Relaxed structures: Fd-3m MgIn2S4(100) on I4/mmm K2HgO2(001)

1 cell of MgIn2S4(100) on 4 of K2HgO2(001), with [01-1] along [010]; the film is strained by +1.3% and +1.3% in the plane and −1.8% along its normal. The learned potential PET-MAD placed the film on the substrate, for up to three pairs of terminations. DFT then relaxed up to 6 Å on each side of the interface, with the rest of the substrate held and the rest of the film rigid, and the same atoms of each slab alone.

The interface (12 Hg, 14 In, 24 K, 7 Mg, 24 O and 28 S atoms), relaxed in r2SCAN+rVV10:
109
Lattice="7.7119 0 0 0 7.7119 0 0 0 56" pbc="T T F"
K 1.935 1.931 7.595
K 5.791 1.931 7.595
K 1.935 5.787 7.595
K 5.791 5.787 7.595
O 0.008 0.003 8.016
O 3.864 0.003 8.016
O 0.008 3.859 8.016
O 3.864 3.859 8.016
Hg 0.004 0.003 9.991
Hg 3.86 0.003 9.991
Hg 0.004 3.859 9.991
Hg 3.86 3.859 9.991
O 3.851 3.855 11.961
O 7.707 3.855 11.961
O 3.851 7.711 11.961
O 7.707 7.711 11.961
K 1.928 1.928 12.347
K 5.784 1.928 12.347
K 1.928 5.784 12.347
K 5.784 5.784 12.347
K 0 0 14.586
K 3.856 0 14.586
K 0 3.856 14.586
K 3.856 3.856 14.586
O 1.928 1.928 14.977
O 5.784 1.928 14.977
O 1.928 5.784 14.977
O 5.784 5.784 14.977
Hg 1.928 1.928 16.963
Hg 5.784 1.928 16.963
Hg 1.928 5.784 16.963
Hg 5.784 5.784 16.963
O 1.928 1.928 18.95
O 5.784 1.928 18.95
O 1.928 5.784 18.95
O 5.784 5.784 18.95
K 0 0 19.341
K 3.856 0 19.341
K 0 3.856 19.341
K 3.856 3.856 19.341
K 1.928 1.928 21.58
K 5.784 1.928 21.58
K 1.928 5.784 21.58
K 5.784 5.784 21.58
O 0.004 7.706 21.95
O 0 3.863 21.962
O 3.856 3.857 21.975
O 3.851 7.711 21.999
Hg 3.856 3.853 23.946
Hg 7.705 3.884 23.932
Hg 0.019 7.678 23.919
Hg 3.822 0.002 23.97
O 3.813 0.008 25.936
O 3.859 3.845 25.909
O 7.695 3.882 25.893
O 0.019 7.672 25.878
K 5.822 1.913 26.247
K 1.868 1.943 26.36
K 1.932 5.737 26.445
K 5.76 5.816 26.44
S 5.919 0.34 29.094
S 2.454 3.289 29.415
In 4.161 1.708 29.787
Mg 6.934 0.027 31.226
In 2.279 3.852 31.895
S 4.241 5.6 31.904
S 0.247 5.644 32.081
S 0.176 2.096 32.175
S 4.222 1.926 32.301
In 6.007 3.896 32.431
Mg 4.143 7.449 33.517
S 2.124 3.842 34.604
In 0.329 1.918 34.767
In 0.361 5.758 34.761
S 6.241 7.647 34.791
S 2.091 7.683 34.81
S 6.253 3.852 34.913
Mg 4.127 3.81 36.099
S 0.255 1.751 37.38
S 0.28 5.868 37.378
In 2.195 7.666 37.42
In 6.052 7.666 37.419
S 4.11 1.749 37.458
S 4.138 5.869 37.461
Mg 0.273 3.81 38.742
S 2.332 7.651 40.02
S 5.924 7.681 40.022
In 4.125 1.88 40.06
S 2.333 3.796 40.102
S 5.922 3.823 40.1
In 4.131 5.737 40.062
Mg 0.271 7.666 41.382
S 0.321 5.526 42.523
S 4.146 1.982 42.663
In 2.224 3.71 42.715
In 6.089 3.751 42.704
S 4.104 5.543 42.664
S 0.303 1.959 42.875
Mg 3.909 7.632 43.96
In 0.357 5.804 44.99
S 6.12 7.568 45.128
S 6.272 3.932 45.271
S 2.093 3.846 45.382
In 0.303 1.807 45.579
S 2.048 7.557 45.571
Mg 4.197 4.828 46.316
In 5.894 7.609 47.648
S 7.365 1.714 48.005
S 4.58 5.851 48.423

The strained slab of Fd-3m MgIn2S4(100) alone (14 In, 7 Mg and 28 S atoms), relaxed in r2SCAN+rVV10:
49
Lattice="7.7119 0 0 0 7.7119 0 0 0 33.6" pbc="T T F"
S 5.932 0.414 7.102
S 2.394 3.232 7.523
In 4.19 1.749 7.854
Mg 7.04 0.043 9.159
In 2.274 3.849 9.954
S 4.228 5.59 9.984
S 0.238 5.647 10.149
S 0.158 2.105 10.256
S 4.22 1.954 10.391
In 5.99 3.9 10.522
Mg 4.162 7.465 11.571
S 2.121 3.851 12.667
In 0.331 1.923 12.83
In 0.368 5.772 12.816
S 2.101 7.693 12.873
S 6.245 7.655 12.876
S 6.264 3.865 12.999
Mg 4.132 3.819 14.161
S 0.259 1.759 15.441
S 0.285 5.877 15.44
S 4.115 1.758 15.52
S 4.143 5.878 15.523
In 2.199 7.674 15.482
In 6.057 7.675 15.48
Mg 0.277 3.819 16.803
In 4.13 1.888 18.122
In 4.135 5.746 18.124
S 2.336 7.659 18.081
S 5.928 7.69 18.084
S 2.337 3.805 18.164
S 5.927 3.832 18.162
Mg 0.276 7.675 19.444
S 0.326 5.535 20.585
S 4.15 1.991 20.725
S 4.109 5.552 20.726
In 2.228 3.718 20.777
In 6.093 3.76 20.767
S 0.308 1.968 20.937
Mg 3.914 7.641 22.022
In 0.362 5.813 23.052
S 6.125 7.576 23.19
S 6.276 3.941 23.333
S 2.097 3.855 23.444
In 0.307 1.816 23.641
S 2.053 7.566 23.633
Mg 4.202 4.837 24.378
In 5.899 7.618 25.71
S 7.369 1.723 26.067
S 4.584 5.859 26.485
